Relaxed structures from a DFT study of Al(CH3)3 adsorbed on Al/Ni-terminated NiAl(110) precovered with 2.4 acac per nm²

They can include metastable forms and reference structures, such as a clean host or a free molecule. Learned potentials proposed many of the starting structures, and made any amorphous part.

A slab (Al57C23H37Ni56O8), relaxed in rev-vdW-DF2 with the first 56 atoms held:
181
Lattice="14.112 0 0 -4.704 11.6418 0 0 0 27.5" pbc="T T F"
Ni 0 0 6
Ni 7.056 0 6
Al 4.704 0.832 6
Al 11.76 0.832 6
Ni 2.352 1.663 6
Ni 9.408 1.663 6
Al 0 2.495 6
Al 7.056 2.495 6
Ni 4.704 3.326 6
Ni 11.76 3.326 6
Al 2.352 4.158 6
Al 9.408 4.158 6
Ni 0 4.989 6
Ni 7.056 4.989 6
Al -2.352 5.821 6
Al 4.704 5.821 6
Ni 2.352 6.652 6
Ni 9.408 6.652 6
Al 0 7.484 6
Al 7.056 7.484 6
Ni -2.352 8.316 6
Ni 4.704 8.316 6
Al 2.352 9.147 6
Al 9.408 9.147 6
Ni 0 9.979 6
Ni 7.056 9.979 6
Al -2.352 10.81 6
Al 4.704 10.81 6
Ni 3.528 0 8.037
Ni 10.584 0 8.037
Al 1.176 0.832 8.037
Al 8.232 0.832 8.037
Ni 5.88 1.663 8.037
Ni 12.936 1.663 8.037
Al 3.528 2.495 8.037
Al 10.584 2.495 8.037
Ni 1.176 3.326 8.037
Ni 8.232 3.326 8.037
Al -1.176 4.158 8.037
Al 5.88 4.158 8.037
Ni 3.528 4.989 8.037
Ni 10.584 4.989 8.037
Al 1.176 5.821 8.037
Al 8.232 5.821 8.037
Ni -1.176 6.652 8.037
Ni 5.88 6.652 8.037
Al 3.528 7.484 8.037
Al 10.584 7.484 8.037
Ni 1.176 8.316 8.037
Ni 8.232 8.316 8.037
Al -1.176 9.147 8.037
Al 5.88 9.147 8.037
Ni -3.528 9.979 8.037
Ni 3.528 9.979 8.037
Al 1.176 10.81 8.037
Al 8.232 10.81 8.037
Ni 14.097 0.012 10.001
Al 4.696 0.816 9.997
Ni 2.36 1.672 10.048
Al -0.009 2.481 10.028
Ni 11.776 3.3 10.022
Al 9.425 4.17 10.001
Ni 0.01 4.983 10.035
Ni 7.05 4.986 10.037
Al 4.716 5.832 10.033
Al 11.759 5.81 10.03
Al -0.003 7.476 10.046
Al 7.067 7.487 10.03
Ni 4.691 8.319 10.039
Al 2.345 9.145 10.025
Al 9.404 9.139 10.029
Al -2.355 10.803 10.043
Al 11.736 0.812 10.107
Ni 9.409 1.65 10.115
Al 7.055 2.496 10.086
Ni 4.695 3.322 10.106
Al 2.346 4.153 10.064
Ni 2.355 6.66 10.103
Ni 9.432 6.667 10.075
Ni -2.351 8.312 10.126
Ni -0.003 9.977 10.066
Ni 7.052 9.997 10.066
Al 4.739 10.837 10.108
Ni 2.358 11.629 10.124
Ni 3.571 0.009 11.911
Ni 5.76 1.586 11.891
Ni 1.131 3.286 11.92
Ni 8.317 3.413 11.908
Ni 3.56 5.018 11.895
Ni 10.589 4.993 11.928
Ni -1.2 6.631 11.914
Ni 5.885 6.653 11.929
Ni 1.186 8.318 11.911
Ni -3.532 9.931 11.913
Ni 3.482 9.937 11.9
Ni 12.955 1.645 12.009
Ni 8.246 8.312 11.955
Al 1.181 0.787 12.12
Al 10.616 2.54 12.124
Al 5.9 9.103 12.096
Al 8.312 10.777 12.122
Al 8.211 0.893 12.239
Al -1.188 4.152 12.154
Al 8.227 5.84 12.155
Al 5.918 4.148 12.304
Al 1.15 5.79 12.305
Al -1.145 9.145 12.339
Ni 5.938 11.628 12.314
Al 3.487 2.486 12.405
Al 3.542 7.488 12.474
Al 10.578 7.455 12.48
Al 1.189 10.776 12.525
O 7.869 1.093 14.012
O 5.679 3.936 14.123
O 1.379 5.886 14.12
O -1.549 9.107 14.148
Al 12.012 0.953 14.223
O 3.231 2.547 14.237
H 4.521 10.77 14.237
O 10.486 7.178 14.313
O 3.647 7.618 14.325
C 5.569 11.091 14.316
O 1.279 10.62 14.396
H 1.91 0.003 14.746
H 6.15 10.233 14.687
H 10.908 3.339 14.939
H 8.204 3.444 14.948
H 6.035 6.474 14.933
H -1.031 6.629 15.003
H 8.773 10.49 15.026
H -1.068 11.492 15.034
H 10.227 0.195 15.145
C -2.219 9.658 15.102
C 7.492 1.451 15.183
C 5.218 4.542 15.165
C 1.056 6.419 15.244
C 11.603 2.581 15.329
H 0.964 3.141 15.317
C 3.08 3.257 15.296
H 12.588 3.076 15.421
C -2.042 11.118 15.364
C 8.434 11.46 15.423
C 3.172 7.738 15.511
C 10.396 7.706 15.483
C 1.323 11.104 15.584
H -0.078 0.386 15.722
C 8.105 2.694 15.75
C 6.044 5.669 15.695
C -0.336 6.18 15.738
C 4.004 4.203 15.768
H -0.565 5.104 15.76
H 7.09 5.35 15.799
C -3.13 8.918 15.869
C 6.618 0.68 15.956
C 1.793 3.035 16.038
C 1.957 7.204 15.973
H 9.122 2.471 16.107
H 8.458 7.121 16.127
H 3.824 9.659 16.184
H 5.058 8.405 16.294
H 0.148 9.432 16.274
H 7.85 11.263 16.342
H 1.749 2.003 16.418
H 11.293 2.295 16.351
H 9.714 5.893 16.383
C 9.504 6.972 16.443
C 3.987 8.598 16.443
H -2.237 11.369 16.416
H 7.517 3.091 16.588
H 3.725 4.756 16.665
H 5.671 6.057 16.652
H -0.517 6.622 16.727
C 0.715 10.272 16.688
H -3.48 9.362 16.801
H 1.661 3.734 16.873
H 6.454 1.008 16.983
H 1.657 7.484 16.982
H 1.515 9.877 17.333
H 0.067 10.891 17.325
H 9.618 7.322 17.476
H 3.72 8.445 17.497

A slab (Al57C23H37Ni56O8), relaxed in rev-vdW-DF2 with the first 56 atoms held:
181
Lattice="14.112 0 0 -4.704 11.6418 0 0 0 27.5" pbc="T T F"
Ni 0 0 6
Ni 7.056 0 6
Al 4.704 0.832 6
Al 11.76 0.832 6
Ni 2.352 1.663 6
Ni 9.408 1.663 6
Al 0 2.495 6
Al 7.056 2.495 6
Ni 4.704 3.326 6
Ni 11.76 3.326 6
Al 2.352 4.158 6
Al 9.408 4.158 6
Ni 0 4.989 6
Ni 7.056 4.989 6
Al -2.352 5.821 6
Al 4.704 5.821 6
Ni 2.352 6.652 6
Ni 9.408 6.652 6
Al 0 7.484 6
Al 7.056 7.484 6
Ni -2.352 8.316 6
Ni 4.704 8.316 6
Al 2.352 9.147 6
Al 9.408 9.147 6
Ni 0 9.979 6
Ni 7.056 9.979 6
Al -2.352 10.81 6
Al 4.704 10.81 6
Ni 3.528 0 8.037
Ni 10.584 0 8.037
Al 1.176 0.832 8.037
Al 8.232 0.832 8.037
Ni 5.88 1.663 8.037
Ni 12.936 1.663 8.037
Al 3.528 2.495 8.037
Al 10.584 2.495 8.037
Ni 1.176 3.326 8.037
Ni 8.232 3.326 8.037
Al -1.176 4.158 8.037
Al 5.88 4.158 8.037
Ni 3.528 4.989 8.037
Ni 10.584 4.989 8.037
Al 1.176 5.821 8.037
Al 8.232 5.821 8.037
Ni -1.176 6.652 8.037
Ni 5.88 6.652 8.037
Al 3.528 7.484 8.037
Al 10.584 7.484 8.037
Ni 1.176 8.316 8.037
Ni 8.232 8.316 8.037
Al -1.176 9.147 8.037
Al 5.88 9.147 8.037
Ni -3.528 9.979 8.037
Ni 3.528 9.979 8.037
Al 1.176 10.81 8.037
Al 8.232 10.81 8.037
Ni 14.102 0.019 10.015
Al 4.704 0.818 10.049
Ni 2.364 1.673 10.049
Al -0.001 2.494 10.025
Al 7.055 2.491 10.042
Ni 11.775 3.33 10.014
Al 2.332 4.145 10.018
Al -2.33 5.845 9.99
Al 4.678 5.812 10.027
Al -0.001 7.482 10.022
Ni -2.317 8.35 10.021
Ni 4.693 8.322 10.009
Al 2.34 9.128 10.035
Al -2.363 10.814 10.017
Ni 2.35 11.608 10.015
Al 11.732 0.812 10.113
Ni 9.407 1.659 10.071
Ni 4.694 3.316 10.093
Al 9.383 4.155 10.101
Ni 0.015 5.001 10.051
Ni 2.34 6.648 10.095
Ni 9.384 6.636 10.147
Al 7.07 7.489 10.089
Al 9.42 9.147 10.056
Ni -0.005 9.977 10.098
Ni 7.071 9.978 10.08
Al 4.756 10.835 10.112
Ni 7.034 4.973 10.248
Ni 5.859 1.648 11.92
Ni 1.172 3.326 11.924
Ni 3.418 4.969 11.895
Ni 10.726 5.083 11.893
Ni 5.775 6.612 11.899
Ni -1.124 6.668 11.922
Ni 1.119 8.271 11.91
Ni 3.479 9.929 11.897
Ni -1.205 11.578 11.909
Ni 12.98 1.688 11.989
Ni 8.172 3.136 12.041
Ni 8.269 8.471 12.025
Ni -3.451 9.999 11.957
Al 8.199 0.75 12.102
Al 10.623 2.559 12.061
Al -1.151 4.162 12.15
Al 10.685 7.531 12.087
Al 5.831 9.139 12.104
Al 8.311 10.854 12.132
Al 1.18 0.826 12.154
Al 8.26 5.808 12.278
Al 1.191 10.797 12.348
Al 3.494 2.444 12.357
Al 5.737 4.139 12.376
Al 3.513 7.486 12.393
Ni 10.682 0.113 12.455
Al 1.148 5.795 12.537
Al -1.161 9.117 12.575
O 8.397 4.469 13.645
O 8.219 7.072 13.683
O 3.439 2.335 14.203
O 5.599 4.255 14.242
O 3.112 7.301 14.194
O 0.906 10.656 14.161
Al 12.131 1.151 14.257
O 0.82 5.669 14.37
O -1.385 9.015 14.431
H 9.16 0.009 14.488
C 5.55 11.554 14.516
H 11.105 3.615 14.803
H 5.789 10.52 14.8
H 5.891 1.528 14.89
C 8.579 4.53 14.93
H 3.294 9.843 14.881
H 5.592 6.727 15.045
C 8.488 6.985 14.957
H 9.463 11.241 15.048
H 8.943 2.433 15.075
H 0.985 2.664 15.208
C 11.794 2.873 15.235
C 3.063 3.009 15.232
C 4.884 4.737 15.203
C 2.609 7.888 15.226
H 9.045 9.016 15.192
C 0.478 11.211 15.24
H -1.328 3.36 15.255
H 10.524 0.537 15.4
C 0.653 6.348 15.449
C 13.302 0.099 15.512
C 8.742 5.762 15.579
H 7.376 8.658 15.615
C -1.404 9.602 15.569
C 5.918 0.784 15.708
C 8.51 3.245 15.677
C 3.708 4.159 15.7
H -1.432 5.992 15.669
C 8.408 8.271 15.693
C 3.312 9.113 15.711
H 7.447 3.003 15.836
C 5.389 5.993 15.845
H 6.979 0.534 15.875
C 1.828 2.506 15.907
C 1.459 7.42 15.868
H 4.373 8.894 15.911
C -0.597 10.688 15.959
H 1.904 1.42 16.061
H 8.012 10.984 16.058
H 13.687 0.809 16.263
H 11.5 2.688 16.286
C -0.521 5.939 16.289
H -2.757 8.092 16.272
H 6.342 5.794 16.356
H -3.299 9.771 16.535
H 5.489 1.218 16.62
H 9.014 3.307 16.65
H 3.247 4.661 16.55
H -0.415 4.886 16.593
H 4.67 6.408 16.563
C -2.425 9.098 16.555
H 2.845 9.549 16.603
H 8.929 5.757 16.653
H 1.15 7.945 16.772
H 8.686 8.178 16.75
H 1.616 3.014 16.857
H -0.818 11.138 16.928
H -0.635 6.565 17.183
H -2.034 9.095 17.583

A slab (Al57C23H37Ni56O8), relaxed in rev-vdW-DF2 with the first 56 atoms held:
181
Lattice="14.112 0 0 -4.704 11.6418 0 0 0 27.5" pbc="T T F"
Ni 0 0 6
Ni 7.056 0 6
Al 4.704 0.832 6
Al 11.76 0.832 6
Ni 2.352 1.663 6
Ni 9.408 1.663 6
Al 0 2.495 6
Al 7.056 2.495 6
Ni 4.704 3.326 6
Ni 11.76 3.326 6
Al 2.352 4.158 6
Al 9.408 4.158 6
Ni 0 4.989 6
Ni 7.056 4.989 6
Al -2.352 5.821 6
Al 4.704 5.821 6
Ni 2.352 6.652 6
Ni 9.408 6.652 6
Al 0 7.484 6
Al 7.056 7.484 6
Ni -2.352 8.316 6
Ni 4.704 8.316 6
Al 2.352 9.147 6
Al 9.408 9.147 6
Ni 0 9.979 6
Ni 7.056 9.979 6
Al -2.352 10.81 6
Al 4.704 10.81 6
Ni 3.528 0 8.037
Ni 10.584 0 8.037
Al 1.176 0.832 8.037
Al 8.232 0.832 8.037
Ni 5.88 1.663 8.037
Ni 12.936 1.663 8.037
Al 3.528 2.495 8.037
Al 10.584 2.495 8.037
Ni 1.176 3.326 8.037
Ni 8.232 3.326 8.037
Al -1.176 4.158 8.037
Al 5.88 4.158 8.037
Ni 3.528 4.989 8.037
Ni 10.584 4.989 8.037
Al 1.176 5.821 8.037
Al 8.232 5.821 8.037
Ni -1.176 6.652 8.037
Ni 5.88 6.652 8.037
Al 3.528 7.484 8.037
Al 10.584 7.484 8.037
Ni 1.176 8.316 8.037
Ni 8.232 8.316 8.037
Al -1.176 9.147 8.037
Al 5.88 9.147 8.037
Ni -3.528 9.979 8.037
Ni 3.528 9.979 8.037
Al 1.176 10.81 8.037
Al 8.232 10.81 8.037
Ni 0.016 0.01 10.041
Al 4.699 0.826 10.043
Al 11.759 0.83 10.014
Al -0.004 2.493 10.042
Al 2.369 4.169 10.042
Al 9.406 4.152 10.042
Ni -0.009 4.987 10.035
Ni 7.076 4.987 10.037
Al -2.343 5.823 10.046
Al 4.709 5.806 10.015
Ni 2.378 6.672 10.039
Al 0.013 7.488 10.018
Al 2.34 9.143 10.029
Al 9.415 9.158 10.025
Ni -0.013 9.98 10.005
Ni 7.045 9.973 10.016
Al -2.357 10.814 10.034
Ni 7.077 0.028 10.068
Ni 2.353 1.665 10.147
Ni 9.402 1.661 10.122
Al 7.048 2.493 10.053
Ni 4.696 3.295 10.081
Ni 11.748 3.316 10.107
Ni 9.407 6.66 10.108
Al 7.048 7.475 10.073
Ni -2.364 8.307 10.053
Ni 4.693 8.301 10.136
Al 4.704 10.807 10.069
Ni 10.621 0.049 11.921
Ni 12.913 1.646 11.904
Ni 1.182 3.321 11.889
Ni 8.241 3.325 11.933
Ni 3.562 5.043 11.938
Ni 10.582 4.996 11.9
Ni 5.811 6.602 11.927
Ni -1.132 6.68 11.905
Ni 1.168 8.309 11.941
Ni 8.283 8.335 11.902
Ni 3.48 9.928 11.908
Ni -3.521 9.989 11.925
Ni -1.221 11.631 11.932
Ni 5.857 1.64 11.995
Al 1.202 5.818 12.116
Al 1.136 10.788 12.102
Al 8.234 10.806 12.145
Al 5.893 4.139 12.164
Al -1.171 9.157 12.15
Al -1.142 4.165 12.325
Al 5.932 9.165 12.27
Al 8.189 0.816 12.401
Al 3.562 2.526 12.362
Al 10.593 2.52 12.437
Al 8.209 5.812 12.379
Al 10.626 7.486 12.376
Al 1.141 0.818 12.456
Al 3.496 7.481 12.558
O 5.69 8.917 14.068
O 3.172 2.485 14.159
O -1.023 4.263 14.162
O 8.276 5.964 14.217
O 10.664 7.527 14.217
O 0.919 0.803 14.299
Al 6.159 0.998 14.349
O 10.719 2.702 14.292
O 3.279 7.554 14.415
C 8.303 0.325 14.516
H 9.334 0.714 14.503
H 3.635 10.87 14.514
H 0.934 9.979 14.675
H 2.779 5.18 14.835
H -0.648 6.738 15.046
C 2.606 3.101 15.137
C 0.692 10.949 15.137
H -0.409 11.039 15.149
H 6.518 11.188 15.126
H 8.365 3.332 15.229
C -1.532 4.828 15.198
C 10.472 3.49 15.285
H 5.954 6.373 15.306
C 8.064 6.598 15.312
C 10.154 7.994 15.298
C 5.507 9.336 15.268
H -3.243 9.985 15.28
C 0.693 1.512 15.351
H 7.933 0.626 15.516
H 12.702 1.337 15.471
H 6.099 3.396 15.482
C 3.162 4.424 15.548
H 4.253 4.442 15.459
C 3.357 8.107 15.574
C 11.339 4.488 15.744
H 7.512 9.866 15.734
C 5.947 2.354 15.794
C 1.467 2.598 15.776
C -0.712 5.926 15.797
C 6.506 10.311 15.797
C 8.943 7.551 15.853
C 9.168 3.282 15.983
H 0.315 5.568 15.954
C 6.786 6.264 16.024
H 1.264 8.088 15.973
H -2.122 8.842 16.021
C 4.407 8.922 16.026
C -3.188 9.105 15.95
C 13.574 1.142 16.121
H 4.927 2.26 16.195
H 1.048 10.917 16.186
H 13.584 0.065 16.339
H 6.8 5.208 16.337
H 9.134 2.273 16.421
C 2.2 7.848 16.498
H 6.638 2.143 16.629
H 2.858 4.696 16.568
H 11.01 5.059 16.612
H 1.115 3.135 16.657
H -1.127 6.316 16.735
H 8.989 4.025 16.771
H 2.164 6.781 16.763
H 8.649 7.999 16.803
H 6.293 10.63 16.825
H 6.607 6.898 16.901
H -3.576 9.374 16.941
H 4.321 9.322 17.037
H -0.643 1.711 17.052
H 2.263 8.442 17.418

A slab (Al57C23H37Ni56O8), relaxed in rev-vdW-DF2 with the first 56 atoms held:
181
Lattice="14.112 0 0 -4.704 11.6418 0 0 0 27.5" pbc="T T F"
Ni 0 0 6
Ni 7.056 0 6
Al 4.704 0.832 6
Al 11.76 0.832 6
Ni 2.352 1.663 6
Ni 9.408 1.663 6
Al 0 2.495 6
Al 7.056 2.495 6
Ni 4.704 3.326 6
Ni 11.76 3.326 6
Al 2.352 4.158 6
Al 9.408 4.158 6
Ni 0 4.989 6
Ni 7.056 4.989 6
Al -2.352 5.821 6
Al 4.704 5.821 6
Ni 2.352 6.652 6
Ni 9.408 6.652 6
Al 0 7.484 6
Al 7.056 7.484 6
Ni -2.352 8.316 6
Ni 4.704 8.316 6
Al 2.352 9.147 6
Al 9.408 9.147 6
Ni 0 9.979 6
Ni 7.056 9.979 6
Al -2.352 10.81 6
Al 4.704 10.81 6
Ni 3.528 0 8.037
Ni 10.584 0 8.037
Al 1.176 0.832 8.037
Al 8.232 0.832 8.037
Ni 5.88 1.663 8.037
Ni 12.936 1.663 8.037
Al 3.528 2.495 8.037
Al 10.584 2.495 8.037
Ni 1.176 3.326 8.037
Ni 8.232 3.326 8.037
Al -1.176 4.158 8.037
Al 5.88 4.158 8.037
Ni 3.528 4.989 8.037
Ni 10.584 4.989 8.037
Al 1.176 5.821 8.037
Al 8.232 5.821 8.037
Ni -1.176 6.652 8.037
Ni 5.88 6.652 8.037
Al 3.528 7.484 8.037
Al 10.584 7.484 8.037
Ni 1.176 8.316 8.037
Ni 8.232 8.316 8.037
Al -1.176 9.147 8.037
Al 5.88 9.147 8.037
Ni -3.528 9.979 8.037
Ni 3.528 9.979 8.037
Al 1.176 10.81 8.037
Al 8.232 10.81 8.037
Al 4.709 0.839 10.032
Ni 2.332 1.655 10.032
Ni 9.408 1.659 10.015
Al -0.004 2.492 10.044
Al 7.065 2.499 10.046
Ni 4.728 3.333 10.038
Ni 11.757 3.335 10.011
Al 2.353 4.148 10.032
Al 4.704 5.818 10.047
Al 11.752 5.816 10.037
Al -0.007 7.477 10.045
Al 7.058 7.488 10.035
Ni -2.337 8.315 10.038
Ni 4.689 8.314 10.029
Al 9.411 9.139 10.024
Al 4.713 10.813 10.026
Al 11.756 0.833 10.058
Al 9.411 4.156 10.064
Ni 0.014 4.995 10.061
Ni 7.062 4.989 10.147
Ni 2.349 6.643 10.116
Ni 9.39 6.635 10.063
Al 2.358 9.147 10.059
Ni 0.002 9.984 10.111
Ni 7.077 9.996 10.058
Al -2.354 10.805 10.051
Ni 2.342 11.633 10.058
Ni 9.402 11.64 10.143
Ni 3.548 0.001 11.903
Ni 5.891 1.666 11.926
Ni 12.935 1.667 11.933
Ni 1.187 3.32 11.925
Ni 3.519 4.969 11.913
Ni -1.188 6.63 11.929
Ni 5.885 6.647 11.909
Ni 1.161 8.294 11.906
Ni 8.248 8.322 11.919
Ni -3.547 9.954 11.912
Ni 3.567 9.999 11.925
Ni 5.855 11.633 11.949
Ni 8.232 3.319 11.954
Ni 10.604 4.985 11.966
Al 3.535 2.483 12.145
Al 5.89 9.127 12.135
Al 8.243 0.847 12.171
Al 10.588 2.491 12.172
Al -1.18 4.131 12.168
Al 10.59 7.479 12.152
Al 1.215 0.823 12.382
Al 5.866 4.138 12.437
Al 1.166 5.789 12.408
Al 8.269 5.825 12.41
Al 3.559 7.484 12.376
Al -1.189 9.124 12.401
Al 1.213 10.804 12.368
Al 8.218 10.79 12.397
O 1.111 0.812 14.228
O 8.062 5.863 14.245
O 3.421 7.492 14.219
O -1.277 9.199 14.249
O 1.091 10.765 14.207
O 8.172 10.885 14.247
O 5.768 4.181 14.288
O 1.145 5.826 14.26
H 7.731 8.539 14.768
H 5.956 1.689 15.032
H 3.663 9.986 15.049
H 1.348 3.328 15.127
H -1.284 6.472 15.134
H 5.761 11.634 15.056
C 12.567 0.009 15.235
C 0.549 1.376 15.236
C 7.414 6.498 15.16
C 2.839 8.049 15.222
H -3.645 9.819 15.228
C 0.533 11.348 15.211
H 9.473 2.518 15.301
H 3.365 4.732 15.267
C 5.468 4.927 15.293
C 0.819 6.577 15.257
C -1.535 9.931 15.273
C 7.962 7.821 15.581
C 13.4 1.019 15.735
C 6.219 6.029 15.723
C 1.604 7.631 15.739
H 9.055 7.785 15.654
C 5.977 0.874 15.782
C 3.565 9.208 15.83
C -0.699 10.954 15.75
C 6.515 11.417 15.839
H 7.039 0.62 15.919
C 1.315 2.498 15.861
C -0.501 6.268 15.889
H 2.356 2.183 16.022
C 4.188 4.582 15.989
C -2.836 9.644 15.96
H 8.163 3.394 16.08
H -0.562 5.194 16.124
H 10.515 6.129 16.146
H 4.587 8.897 16.096
H 6.401 10.354 16.093
H -2.879 8.582 16.244
C 9.074 2.81 16.29
H 4.193 3.515 16.256
H 7.527 8.184 16.522
H 13.041 1.567 16.605
H 5.811 6.6 16.557
H 1.215 8.185 16.593
H -1.046 11.498 16.629
H 11.026 0.398 16.72
H 5.552 1.235 16.728
H 3.056 9.622 16.71
H 8.787 1.881 16.808
H 0.874 2.853 16.802
H -0.695 6.862 16.79
H -3.001 10.271 16.845
H 4.006 5.191 16.884
C 10.405 5.806 17.195
Al 10.401 3.846 17.289
H 9.437 6.205 17.543
H 11.198 6.278 17.791
H 12.721 3.326 18.323
C 11.686 3.006 18.529
H 11.671 1.906 18.556
H 11.468 3.357 19.553

A slab (Al57C23H37Ni56O8), relaxed in rev-vdW-DF2 with the first 56 atoms held:
181
Lattice="14.112 0 0 -4.704 11.6418 0 0 0 30" pbc="T T F"
Ni 0 0 6
Ni 7.056 0 6
Al 4.704 0.832 6
Al 11.76 0.832 6
Ni 2.352 1.663 6
Ni 9.408 1.663 6
Al 0 2.495 6
Al 7.056 2.495 6
Ni 4.704 3.326 6
Ni 11.76 3.326 6
Al 2.352 4.158 6
Al 9.408 4.158 6
Ni 0 4.989 6
Ni 7.056 4.989 6
Al -2.352 5.821 6
Al 4.704 5.821 6
Ni 2.352 6.652 6
Ni 9.408 6.652 6
Al 0 7.484 6
Al 7.056 7.484 6
Ni -2.352 8.316 6
Ni 4.704 8.316 6
Al 2.352 9.147 6
Al 9.408 9.147 6
Ni 0 9.979 6
Ni 7.056 9.979 6
Al -2.352 10.81 6
Al 4.704 10.81 6
Ni 3.528 0 8.037
Ni 10.584 0 8.037
Al 1.176 0.832 8.037
Al 8.232 0.832 8.037
Ni 5.88 1.663 8.037
Ni 12.936 1.663 8.037
Al 3.528 2.495 8.037
Al 10.584 2.495 8.037
Ni 1.176 3.326 8.037
Ni 8.232 3.326 8.037
Al -1.176 4.158 8.037
Al 5.88 4.158 8.037
Ni 3.528 4.989 8.037
Ni 10.584 4.989 8.037
Al 1.176 5.821 8.037
Al 8.232 5.821 8.037
Ni -1.176 6.652 8.037
Ni 5.88 6.652 8.037
Al 3.528 7.484 8.037
Al 10.584 7.484 8.037
Ni 1.176 8.316 8.037
Ni 8.232 8.316 8.037
Al -1.176 9.147 8.037
Al 5.88 9.147 8.037
Ni -3.528 9.979 8.037
Ni 3.528 9.979 8.037
Al 1.176 10.81 8.037
Al 8.232 10.81 8.037
Al 4.717 0.835 10.032
Al 0.007 2.504 10.031
Ni 4.708 3.32 10.014
Ni 11.74 3.319 10.03
Al 2.362 4.162 10.043
Al 9.402 4.152 10.049
Ni 0.022 4.997 10.034
Ni 7.052 4.991 10.009
Al 11.761 5.811 10.028
Al 7.048 7.477 10.033
Al 9.401 9.142 10.049
Al 2.356 9.152 10.035
Ni -0.011 9.978 10.027
Ni 7.067 9.98 10.033
Al 4.702 10.801 10.026
Ni 0 0.008 10.116
Ni 7.075 0.012 10.056
Al 11.756 0.827 10.056
Ni 2.344 1.655 10.062
Ni 9.4 1.658 10.146
Al 7.053 2.491 10.056
Al 4.706 5.817 10.063
Ni 2.358 6.653 10.147
Ni 9.424 6.66 10.072
Al 0.001 7.483 10.053
Ni -2.354 8.309 10.116
Ni 4.687 8.297 10.066
Al -2.344 10.812 10.054
Ni 3.567 0.014 11.927
Ni 12.963 1.672 11.903
Ni 1.191 3.335 11.925
Ni 8.222 3.313 11.94
Ni 10.598 4.986 11.924
Ni -1.198 6.629 11.913
Ni 1.191 8.32 11.912
Ni 8.21 8.292 11.926
Ni -3.532 9.971 11.904
Ni 3.544 9.981 11.928
Ni 5.851 11.613 11.916
Ni 5.871 1.654 11.959
Ni 3.526 4.978 11.952
Ni 5.903 6.646 11.957
Al -1.166 4.147 12.147
Al 3.548 2.508 12.167
Al 5.881 4.153 12.183
Al 8.226 5.785 12.162
Al 5.886 9.143 12.156
Al 1.19 10.791 12.151
Al 1.214 0.829 12.38
Al 8.221 0.801 12.449
Al 10.626 2.488 12.37
Al 1.157 5.806 12.42
Al 3.559 7.482 12.408
Al 10.57 7.463 12.399
Al -1.14 9.147 12.368
Al 8.218 10.788 12.374
O 1.201 0.897 14.227
O 10.493 2.45 14.213
O 3.461 7.511 14.247
O 10.411 7.478 14.246
O -1.366 9.066 14.2
O 8.261 10.943 14.214
O 8.177 0.86 14.312
O 1.108 5.908 14.268
H 10.706 4.999 15.043
H -1.076 11.571 15.012
H 1.365 3.421 15.139
H 3.672 10.038 15.12
H 5.853 11.512 15.134
C 12.667 0.021 15.235
C 0.623 1.44 15.24
H 5.782 1.61 15.205
C 9.958 3.033 15.225
H -1.289 6.475 15.195
C 2.882 8.078 15.244
H 8.033 8.111 15.237
C -1.919 9.644 15.209
C 7.891 1.629 15.304
C 0.818 6.657 15.272
C 10.145 8.208 15.273
C 13.489 1.041 15.744
C 1.63 7.698 15.746
C -3.149 9.244 15.748
C 8.72 2.658 15.771
C 10.719 4.187 15.797
C -1.163 10.795 15.796
C 1.361 2.586 15.866
H 11.773 3.9 15.924
C -0.487 6.356 15.945
C 3.628 9.219 15.864
C 6.648 11.356 15.885
C 6.564 1.377 15.953
H 2.415 2.314 16.027
C 8.846 7.894 15.955
H -0.137 10.472 16.034
H 4.667 8.913 16.059
H 6.463 0.307 16.188
H 8.789 6.816 16.175
H 6.62 10.291 16.166
H -0.498 5.303 16.264
H 13.124 1.568 16.626
H 8.373 3.219 16.638
H 1.266 8.241 16.619
H -3.508 9.793 16.619
H 10.301 4.554 16.744
H -1.645 11.217 16.687
H 11.153 0.337 16.767
H 0.91 2.922 16.809
H -0.688 7.007 16.806
H 3.164 9.585 16.789
H 6.405 1.98 16.855
H 8.696 8.473 16.876
H 7.707 4.761 18.567
H 9.174 3.939 19.167
C 8.419 4.703 19.407
H 8.941 5.676 19.429
H 5.663 6.203 20.879
Al 7.502 4.382 21.119
H 4.961 4.627 21.26
C 5.807 5.3 21.49
H 7.947 2.077 22.132
C 8.247 3.103 22.41
H 9.348 3.106 22.422
H 5.694 5.581 22.549
H 7.894 3.266 23.439
